Relaxed structures from a DFT study of interstitial Cu at the threading edge (a-type) dislocation in GaN (P63mc)

They can include metastable forms and reference structures, such as a clean host or a free molecule. Learned potentials proposed many of the starting structures, and made any amorphous part.

The defect in the perfect supercell (CuGa336N336), relaxed in r2SCAN:
673
Lattice="17.5099 -19.2996 0 20.6935 19.2996 0 0 0 10.3674" pbc="T T T"
Ga 17.51 -17.52 0.009
Ga 22.321 -14.705 0
Ga 14.276 -11.918 0.009
Ga 20.744 -11.918 0.009
Ga 15.901 -9.159 0
Ga 19.119 -9.159 0
Ga 3.202 1.807 0
Ga 35.001 1.807 0
Ga 33.392 4.594 0
Ga 15.806 -14.77 0.083
Ga 19.214 -14.769 0.083
Ga 17.51 -11.818 0.083
N 11.133 -11.945 1.949
N 23.887 -11.944 1.949
N 9.546 -9.189 1.948
N 12.727 -9.184 1.949
N 22.293 -9.184 1.949
N 25.474 -9.188 1.948
N 7.957 -6.434 1.948
N 11.139 -6.43 1.948
N 14.323 -6.428 1.949
N 20.698 -6.427 1.949
N 23.882 -6.429 1.948
N 27.064 -6.432 1.948
N 30.246 -6.435 1.947
N 6.367 -3.679 1.948
N 9.549 -3.675 1.948
N 12.733 -3.673 1.948
N 15.918 -3.673 1.948
N 19.103 -3.673 1.948
N 22.288 -3.672 1.948
N 25.471 -3.674 1.948
N 28.653 -3.677 1.948
N 31.835 -3.68 1.948
N 1.593 -0.929 1.949
N 4.777 -0.925 1.949
N 7.96 -0.92 1.948
N 11.143 -0.918 1.948
N 14.327 -0.917 1.948
N 17.511 -0.917 1.948
N 20.694 -0.917 1.948
N 23.878 -0.917 1.947
N 27.06 -0.919 1.948
N 30.243 -0.921 1.948
N 33.425 -0.926 1.949
N 36.609 -0.929 1.949
N 9.554 1.838 1.948
N 12.736 1.839 1.948
N 15.919 1.839 1.947
N 19.102 1.839 1.947
N 22.285 1.839 1.947
N 25.467 1.838 1.948
N 28.65 1.837 1.948
N 7.966 4.596 1.949
N 11.147 4.595 1.948
N 14.329 4.595 1.947
N 17.511 4.595 1.947
N 20.693 4.595 1.947
N 23.875 4.595 1.947
N 27.056 4.595 1.948
N 30.237 4.595 1.949
N 9.557 7.354 1.948
N 12.738 7.352 1.947
N 15.92 7.351 1.947
N 19.102 7.351 1.947
N 22.284 7.351 1.947
N 25.465 7.352 1.947
N 28.646 7.353 1.948
N 11.146 10.11 1.948
N 14.328 10.108 1.947
N 17.51 10.107 1.947
N 20.693 10.107 1.947
N 23.875 10.107 1.947
N 27.057 10.108 1.948
N 15.918 12.863 1.947
N 19.101 12.862 1.947
N 22.284 12.862 1.947
N 25.468 12.863 1.948
N 17.509 15.617 1.948
N 20.693 15.617 1.948
N 23.877 15.617 1.948
N 17.51 -17.475 1.957
N 15.905 -14.713 1.992
N 19.115 -14.712 1.992
N 22.294 -14.706 1.951
N 14.315 -11.941 1.957
N 17.51 -11.932 1.992
N 20.705 -11.941 1.957
N 15.915 -9.182 1.951
N 19.105 -9.182 1.951
N 17.51 -6.428 1.95
N 3.189 1.831 1.951
N 6.371 1.836 1.95
N 31.832 1.835 1.95
N 35.014 1.831 1.951
N 33.419 4.593 1.951
Ga 14.296 -15.642 2.611
Ga 17.51 -15.643 2.598
Ga 20.724 -15.641 2.611
Ga 12.717 -12.867 2.589
Ga 15.902 -12.857 2.598
Ga 19.118 -12.857 2.598
Ga 22.303 -12.866 2.589
Ga 11.135 -10.106 2.588
Ga 14.318 -10.094 2.589
Ga 17.51 -10.074 2.611
Ga 20.702 -10.094 2.589
Ga 23.886 -10.104 2.588
Ga 27.067 -10.108 2.587
Ga 9.547 -7.35 2.587
Ga 28.655 -7.352 2.586
Ga 12.729 -7.344 2.588
Ga 15.915 -7.338 2.59
Ga 19.106 -7.338 2.59
Ga 22.291 -7.343 2.588
Ga 25.473 -7.349 2.587
Ga 4.777 -4.6 2.587
Ga 7.959 -4.596 2.587
Ga 11.141 -4.591 2.587
Ga 14.325 -4.587 2.588
Ga 17.51 -4.587 2.588
Ga 20.696 -4.587 2.587
Ga 23.88 -4.59 2.587
Ga 27.061 -4.594 2.587
Ga 30.243 -4.598 2.587
Ga 3.188 -1.848 2.588
Ga 6.372 -1.843 2.588
Ga 9.553 -1.838 2.587
Ga 12.735 -1.835 2.587
Ga 15.919 -1.834 2.587
Ga 19.102 -1.833 2.587
Ga 22.286 -1.834 2.587
Ga 25.468 -1.836 2.587
Ga 28.65 -1.84 2.587
Ga 31.831 -1.844 2.587
Ga 35.015 -1.849 2.588
Ga 1.6 0.903 2.589
Ga 4.785 0.909 2.59
Ga 7.966 0.916 2.588
Ga 11.146 0.919 2.587
Ga 14.328 0.921 2.586
Ga 17.511 0.921 2.586
Ga 20.693 0.921 2.586
Ga 23.876 0.92 2.586
Ga 27.057 0.918 2.587
Ga 30.237 0.915 2.588
Ga 33.417 0.908 2.59
Ga 36.602 0.903 2.589
Ga 6.381 3.673 2.59
Ga 9.559 3.675 2.588
Ga 12.739 3.676 2.587
Ga 15.92 3.677 2.586
Ga 19.102 3.677 2.586
Ga 22.283 3.676 2.586
Ga 25.465 3.676 2.587
Ga 28.644 3.674 2.588
Ga 31.822 3.672 2.59
Ga 7.97 6.434 2.588
Ga 11.149 6.433 2.587
Ga 14.329 6.433 2.586
Ga 17.511 6.432 2.586
Ga 20.692 6.432 2.586
Ga 23.874 6.432 2.586
Ga 27.054 6.432 2.587
Ga 30.233 6.433 2.588
Ga 12.737 9.189 2.586
Ga 15.919 9.188 2.586
Ga 19.101 9.188 2.586
Ga 22.284 9.188 2.586
Ga 25.466 9.189 2.586
Ga 28.647 9.191 2.587
Ga 14.326 11.944 2.586
Ga 17.509 11.943 2.586
Ga 20.693 11.943 2.586
Ga 23.876 11.944 2.586
Ga 27.059 11.946 2.587
Ga 15.916 14.698 2.587
Ga 19.1 14.697 2.587
Ga 22.285 14.698 2.587
Ga 20.693 17.451 2.588
N 17.51 -15.633 4.549
N 12.722 -12.869 4.54
N 15.91 -12.862 4.549
N 19.11 -12.862 4.549
N 22.298 -12.868 4.54
N 11.139 -10.108 4.541
N 14.322 -10.098 4.54
N 20.698 -10.097 4.54
N 23.882 -10.107 4.541
N 27.064 -10.109 4.54
N 9.549 -7.351 4.54
N 25.471 -7.35 4.54
N 28.653 -7.353 4.539
N 12.732 -7.346 4.54
N 15.917 -7.345 4.543
N 19.104 -7.345 4.543
N 22.289 -7.346 4.54
N 4.777 -4.599 4.54
N 7.96 -4.596 4.54
N 11.142 -4.592 4.54
N 14.326 -4.59 4.54
N 17.51 -4.59 4.541
N 20.695 -4.59 4.54
N 23.878 -4.591 4.54
N 27.061 -4.595 4.539
N 30.243 -4.597 4.539
N 3.187 -1.845 4.54
N 6.37 -1.841 4.54
N 9.553 -1.838 4.54
N 12.735 -1.836 4.54
N 15.919 -1.835 4.54
N 19.102 -1.835 4.54
N 22.286 -1.835 4.539
N 25.468 -1.837 4.539
N 28.65 -1.839 4.54
N 31.832 -1.842 4.54
N 35.016 -1.845 4.54
N 1.599 0.909 4.54
N 4.781 0.914 4.543
N 7.963 0.918 4.541
N 11.145 0.919 4.54
N 14.328 0.92 4.539
N 17.511 0.921 4.539
N 20.693 0.921 4.539
N 23.876 0.92 4.539
N 27.058 0.919 4.54
N 30.24 0.917 4.541
N 33.422 0.913 4.543
N 36.604 0.909 4.54
N 6.375 3.674 4.543
N 9.556 3.675 4.54
N 12.738 3.676 4.539
N 15.92 3.676 4.539
N 19.102 3.676 4.539
N 22.284 3.676 4.539
N 25.466 3.676 4.539
N 28.647 3.675 4.54
N 31.829 3.674 4.543
N 7.966 6.433 4.54
N 11.147 6.433 4.539
N 14.329 6.432 4.539
N 17.511 6.432 4.539
N 20.693 6.432 4.539
N 23.875 6.432 4.539
N 27.056 6.432 4.539
N 30.237 6.432 4.54
N 12.736 9.189 4.539
N 15.919 9.189 4.539
N 19.101 9.188 4.539
N 22.284 9.188 4.539
N 25.467 9.189 4.539
N 28.649 9.19 4.54
N 14.326 11.945 4.539
N 17.509 11.944 4.539
N 20.693 11.944 4.539
N 23.877 11.945 4.539
N 27.06 11.946 4.539
N 15.916 14.7 4.539
N 19.101 14.7 4.54
N 22.285 14.7 4.54
N 20.693 17.456 4.541
N 14.313 -15.632 4.552
N 20.707 -15.631 4.552
N 17.51 -10.094 4.552
Ga 17.51 -17.489 5.159
Ga 15.908 -14.711 5.163
Ga 19.112 -14.71 5.163
Ga 22.3 -14.705 5.185
Ga 11.128 -11.944 5.179
Ga 14.303 -11.934 5.159
Ga 17.51 -11.936 5.163
Ga 20.717 -11.934 5.159
Ga 23.892 -11.943 5.179
Ga 9.544 -9.188 5.179
Ga 12.724 -9.181 5.179
Ga 15.911 -9.177 5.185
Ga 19.109 -9.177 5.185
Ga 22.296 -9.18 5.179
Ga 25.476 -9.186 5.179
Ga 7.956 -6.433 5.178
Ga 11.138 -6.428 5.179
Ga 14.322 -6.425 5.179
Ga 17.51 -6.424 5.18
Ga 20.698 -6.424 5.179
Ga 23.883 -6.427 5.178
Ga 27.064 -6.431 5.178
Ga 30.245 -6.435 5.178
Ga 6.368 -3.68 5.179
Ga 9.55 -3.675 5.178
Ga 12.733 -3.672 5.179
Ga 15.918 -3.671 5.179
Ga 19.103 -3.67 5.179
Ga 22.288 -3.671 5.178
Ga 25.471 -3.673 5.178
Ga 28.652 -3.677 5.178
Ga 31.834 -3.681 5.178
Ga 1.595 -0.934 5.179
Ga 4.78 -0.927 5.179
Ga 7.962 -0.921 5.179
Ga 11.144 -0.918 5.178
Ga 14.327 -0.916 5.178
Ga 17.511 -0.916 5.178
Ga 20.694 -0.916 5.178
Ga 23.877 -0.917 5.178
Ga 27.059 -0.919 5.178
Ga 30.241 -0.922 5.179
Ga 33.423 -0.928 5.179
Ga 36.608 -0.934 5.179
Ga 3.191 1.825 5.185
Ga 6.374 1.834 5.18
Ga 9.556 1.837 5.179
Ga 12.737 1.839 5.178
Ga 15.92 1.839 5.178
Ga 19.102 1.839 5.178
Ga 22.284 1.839 5.178
Ga 25.466 1.838 5.178
Ga 28.648 1.837 5.179
Ga 31.829 1.833 5.18
Ga 35.012 1.825 5.185
Ga 7.969 4.595 5.179
Ga 11.149 4.595 5.178
Ga 14.329 4.595 5.178
Ga 17.511 4.595 5.178
Ga 20.693 4.595 5.178
Ga 23.874 4.595 5.178
Ga 27.055 4.595 5.178
Ga 30.234 4.594 5.179
Ga 33.413 4.594 5.185
Ga 9.559 7.354 5.178
Ga 12.739 7.352 5.178
Ga 15.92 7.351 5.178
Ga 19.102 7.351 5.178
Ga 22.283 7.351 5.178
Ga 25.464 7.351 5.178
Ga 28.644 7.353 5.178
Ga 11.147 10.11 5.178
Ga 14.328 10.108 5.178
Ga 17.51 10.106 5.178
Ga 20.692 10.106 5.178
Ga 23.875 10.107 5.178
Ga 27.057 10.109 5.178
Ga 15.918 12.862 5.178
Ga 19.101 12.861 5.178
Ga 22.285 12.861 5.178
Ga 25.468 12.863 5.178
Ga 17.507 15.614 5.178
Ga 20.693 15.614 5.178
Ga 23.878 15.615 5.178
N 17.51 -17.513 7.115
N 15.905 -14.712 7.122
N 19.115 -14.712 7.122
N 22.294 -14.703 7.138
N 11.127 -11.944 7.132
N 14.282 -11.922 7.115
N 17.51 -11.932 7.122
N 20.738 -11.922 7.115
N 23.893 -11.943 7.132
N 9.544 -9.188 7.131
N 12.723 -9.18 7.132
N 15.913 -9.183 7.138
N 19.108 -9.183 7.138
N 22.297 -9.179 7.132
N 25.476 -9.187 7.131
N 7.956 -6.433 7.131
N 11.137 -6.428 7.131
N 14.323 -6.427 7.132
N 17.51 -6.428 7.133
N 20.698 -6.427 7.132
N 23.883 -6.427 7.131
N 27.064 -6.432 7.131
N 30.246 -6.435 7.131
N 6.367 -3.679 7.131
N 9.549 -3.675 7.131
N 12.733 -3.673 7.132
N 15.918 -3.673 7.132
N 19.103 -3.672 7.132
N 22.288 -3.672 7.131
N 25.471 -3.674 7.131
N 28.653 -3.677 7.131
N 31.835 -3.68 7.131
N 1.595 -0.935 7.132
N 4.778 -0.925 7.132
N 7.96 -0.92 7.132
N 11.143 -0.918 7.131
N 14.327 -0.917 7.131
N 17.511 -0.917 7.131
N 20.694 -0.917 7.131
N 23.878 -0.917 7.131
N 27.06 -0.919 7.131
N 30.243 -0.921 7.132
N 33.425 -0.926 7.132
N 36.608 -0.935 7.132
N 3.187 1.829 7.138
N 6.371 1.836 7.133
N 9.554 1.838 7.132
N 12.736 1.839 7.131
N 15.919 1.839 7.131
N 19.102 1.839 7.131
N 22.285 1.839 7.131
N 25.467 1.838 7.131
N 28.65 1.837 7.132
N 31.832 1.835 7.133
N 35.016 1.829 7.138
N 7.966 4.596 7.132
N 11.147 4.596 7.131
N 14.329 4.595 7.131
N 17.511 4.595 7.131
N 20.693 4.595 7.131
N 23.875 4.595 7.131
N 27.056 4.595 7.131
N 30.237 4.595 7.132
N 33.419 4.596 7.138
N 9.559 7.354 7.131
N 12.739 7.352 7.131
N 15.92 7.351 7.131
N 19.102 7.351 7.131
N 22.283 7.351 7.131
N 25.465 7.352 7.131
N 28.644 7.353 7.131
N 11.147 10.11 7.131
N 14.328 10.108 7.131
N 17.51 10.107 7.131
N 20.693 10.106 7.131
N 23.875 10.107 7.131
N 27.057 10.109 7.131
N 15.918 12.862 7.131
N 19.101 12.861 7.131
N 22.285 12.861 7.131
N 25.468 12.863 7.131
N 17.508 15.615 7.131
N 20.693 15.615 7.131
N 23.878 15.615 7.131
Ga 17.51 -15.705 7.695
Ga 15.848 -12.826 7.695
Ga 19.172 -12.826 7.695
Ga 14.309 -15.634 7.768
Ga 20.71 -15.633 7.768
Ga 12.705 -12.866 7.773
Ga 22.315 -12.865 7.773
Ga 11.132 -10.104 7.771
Ga 14.311 -10.085 7.773
Ga 17.51 -10.09 7.768
Ga 20.709 -10.084 7.773
Ga 23.888 -10.103 7.771
Ga 27.068 -10.108 7.77
Ga 28.655 -7.352 7.77
Ga 9.546 -7.349 7.77
Ga 12.727 -7.34 7.771
Ga 15.915 -7.337 7.772
Ga 19.105 -7.337 7.772
Ga 22.293 -7.34 7.771
Ga 25.474 -7.348 7.77
Ga 4.777 -4.601 7.77
Ga 7.959 -4.596 7.77
Ga 11.141 -4.59 7.77
Ga 14.325 -4.587 7.771
Ga 17.51 -4.587 7.771
Ga 20.696 -4.587 7.771
Ga 23.88 -4.589 7.77
Ga 27.062 -4.594 7.77
Ga 30.243 -4.598 7.77
Ga 3.19 -1.851 7.771
Ga 35.013 -1.852 7.771
Ga 6.372 -1.843 7.771
Ga 9.553 -1.838 7.771
Ga 12.735 -1.835 7.77
Ga 15.919 -1.833 7.77
Ga 19.102 -1.833 7.77
Ga 22.286 -1.834 7.77
Ga 25.469 -1.836 7.77
Ga 28.65 -1.84 7.77
Ga 31.831 -1.845 7.771
Ga 1.605 0.892 7.773
Ga 4.786 0.909 7.772
Ga 7.966 0.916 7.771
Ga 11.147 0.919 7.77
Ga 14.328 0.921 7.77
Ga 17.511 0.921 7.77
Ga 20.693 0.921 7.77
Ga 23.876 0.92 7.77
Ga 27.057 0.918 7.77
Ga 30.237 0.915 7.771
Ga 33.417 0.908 7.772
Ga 36.598 0.892 7.773
Ga 6.382 3.672 7.772
Ga 9.559 3.675 7.771
Ga 12.739 3.676 7.77
Ga 15.92 3.677 7.77
Ga 19.102 3.676 7.77
Ga 22.283 3.676 7.77
Ga 25.464 3.676 7.77
Ga 28.644 3.674 7.771
Ga 31.822 3.671 7.772
Ga 7.974 6.434 7.771
Ga 11.15 6.433 7.77
Ga 14.33 6.432 7.77
Ga 17.511 6.432 7.77
Ga 20.692 6.432 7.77
Ga 23.873 6.432 7.77
Ga 27.053 6.432 7.77
Ga 30.23 6.433 7.771
Ga 12.738 9.189 7.77
Ga 15.919 9.188 7.77
Ga 19.101 9.188 7.77
Ga 22.283 9.188 7.77
Ga 25.465 9.189 7.77
Ga 28.646 9.191 7.77
Ga 14.326 11.944 7.77
Ga 17.509 11.943 7.77
Ga 20.693 11.942 7.77
Ga 23.876 11.943 7.77
Ga 27.059 11.945 7.77
Ga 15.915 14.697 7.77
Ga 19.1 14.696 7.77
Ga 22.286 14.697 7.77
Ga 20.693 17.448 7.771
Cu 17.509 -13.786 9.143
N 17.51 -15.687 9.745
N 14.284 -15.649 9.725
N 20.736 -15.648 9.725
N 12.715 -12.866 9.726
N 22.305 -12.865 9.726
N 15.863 -12.835 9.745
N 19.156 -12.835 9.744
N 11.136 -10.106 9.724
N 14.316 -10.093 9.726
N 17.51 -10.06 9.725
N 20.704 -10.093 9.726
N 23.884 -10.105 9.724
N 27.065 -10.109 9.723
N 9.549 -7.351 9.723
N 28.654 -7.353 9.723
N 12.73 -7.342 9.724
N 15.914 -7.334 9.725
N 19.106 -7.334 9.725
N 22.29 -7.342 9.724
N 25.472 -7.349 9.723
N 4.778 -4.6 9.723
N 7.96 -4.597 9.723
N 11.142 -4.591 9.723
N 14.325 -4.586 9.723
N 17.511 -4.587 9.724
N 20.696 -4.586 9.723
N 23.879 -4.59 9.723
N 27.061 -4.594 9.723
N 30.242 -4.598 9.723
N 3.19 -1.848 9.724
N 6.373 -1.844 9.723
N 9.553 -1.838 9.723
N 12.736 -1.834 9.723
N 15.919 -1.834 9.723
N 19.102 -1.834 9.723
N 22.286 -1.834 9.723
N 25.468 -1.836 9.723
N 28.65 -1.84 9.723
N 31.83 -1.845 9.723
N 35.013 -1.848 9.724
N 1.601 0.901 9.726
N 4.789 0.906 9.725
N 7.966 0.916 9.724
N 11.146 0.919 9.723
N 14.328 0.921 9.723
N 17.511 0.921 9.723
N 20.693 0.921 9.723
N 23.876 0.92 9.723
N 27.057 0.918 9.723
N 30.238 0.915 9.724
N 33.414 0.906 9.725
N 36.602 0.901 9.726
N 6.385 3.671 9.725
N 9.56 3.675 9.723
N 12.739 3.676 9.723
N 15.92 3.676 9.723
N 19.102 3.676 9.723
N 22.283 3.676 9.723
N 25.464 3.675 9.723
N 28.644 3.674 9.723
N 31.818 3.67 9.725
N 7.971 6.433 9.724
N 11.149 6.433 9.723
N 14.329 6.433 9.723
N 17.511 6.432 9.723
N 20.692 6.432 9.723
N 23.874 6.432 9.723
N 27.055 6.432 9.723
N 30.233 6.432 9.724
N 12.737 9.189 9.723
N 15.919 9.189 9.723
N 19.101 9.188 9.723
N 22.284 9.188 9.723
N 25.466 9.189 9.723
N 28.648 9.19 9.723
N 14.326 11.945 9.723
N 17.509 11.944 9.723
N 20.693 11.944 9.723
N 23.877 11.944 9.723
N 27.06 11.945 9.723
N 15.915 14.699 9.723
N 19.1 14.699 9.723
N 22.286 14.699 9.723
N 20.693 17.452 9.724
Ga 11.12 -11.942 10.364
Ga 23.9 -11.941 10.364
Ga 9.542 -9.187 10.363
Ga 12.718 -9.175 10.364
Ga 22.302 -9.174 10.364
Ga 25.478 -9.185 10.363
Ga 7.956 -6.433 10.362
Ga 11.136 -6.426 10.363
Ga 14.319 -6.419 10.364
Ga 17.51 -6.42 10.365
Ga 20.701 -6.418 10.364
Ga 23.884 -6.425 10.363
Ga 27.065 -6.431 10.362
Ga 30.245 -6.436 10.362
Ga 6.369 -3.682 10.362
Ga 9.55 -3.675 10.362
Ga 12.732 -3.67 10.362
Ga 15.918 -3.669 10.363
Ga 19.103 -3.669 10.363
Ga 22.289 -3.669 10.362
Ga 25.471 -3.673 10.362
Ga 28.652 -3.677 10.362
Ga 31.833 -3.683 10.362
Ga 1.597 -0.942 10.364
Ga 4.783 -0.933 10.364
Ga 7.963 -0.922 10.363
Ga 11.144 -0.917 10.362
Ga 14.327 -0.916 10.362
Ga 17.511 -0.915 10.362
Ga 20.694 -0.915 10.362
Ga 23.877 -0.916 10.362
Ga 27.059 -0.919 10.362
Ga 30.24 -0.923 10.363
Ga 33.42 -0.933 10.364
Ga 36.606 -0.942 10.364
Ga 6.378 1.832 10.365
Ga 9.557 1.837 10.363
Ga 12.738 1.839 10.362
Ga 15.92 1.84 10.362
Ga 19.102 1.84 10.362
Ga 22.284 1.839 10.362
Ga 25.466 1.838 10.362
Ga 28.646 1.836 10.363
Ga 31.825 1.831 10.365
Ga 7.975 4.595 10.364
Ga 11.151 4.595 10.362
Ga 14.33 4.595 10.362
Ga 17.511 4.595 10.362
Ga 20.692 4.595 10.362
Ga 23.873 4.595 10.362
Ga 27.053 4.595 10.362
Ga 30.228 4.594 10.364
Ga 9.562 7.354 10.363
Ga 12.74 7.352 10.362
Ga 15.92 7.351 10.362
Ga 19.102 7.351 10.362
Ga 22.283 7.351 10.362
Ga 25.463 7.352 10.362
Ga 28.641 7.353 10.363
Ga 11.148 10.11 10.362
Ga 14.328 10.107 10.362
Ga 17.51 10.106 10.362
Ga 20.692 10.106 10.362
Ga 23.875 10.107 10.362
Ga 27.056 10.109 10.362
Ga 15.917 12.861 10.362
Ga 19.101 12.86 10.362
Ga 22.285 12.86 10.362
Ga 25.468 12.862 10.362
Ga 17.506 15.612 10.363
Ga 20.693 15.612 10.363
Ga 23.879 15.613 10.363
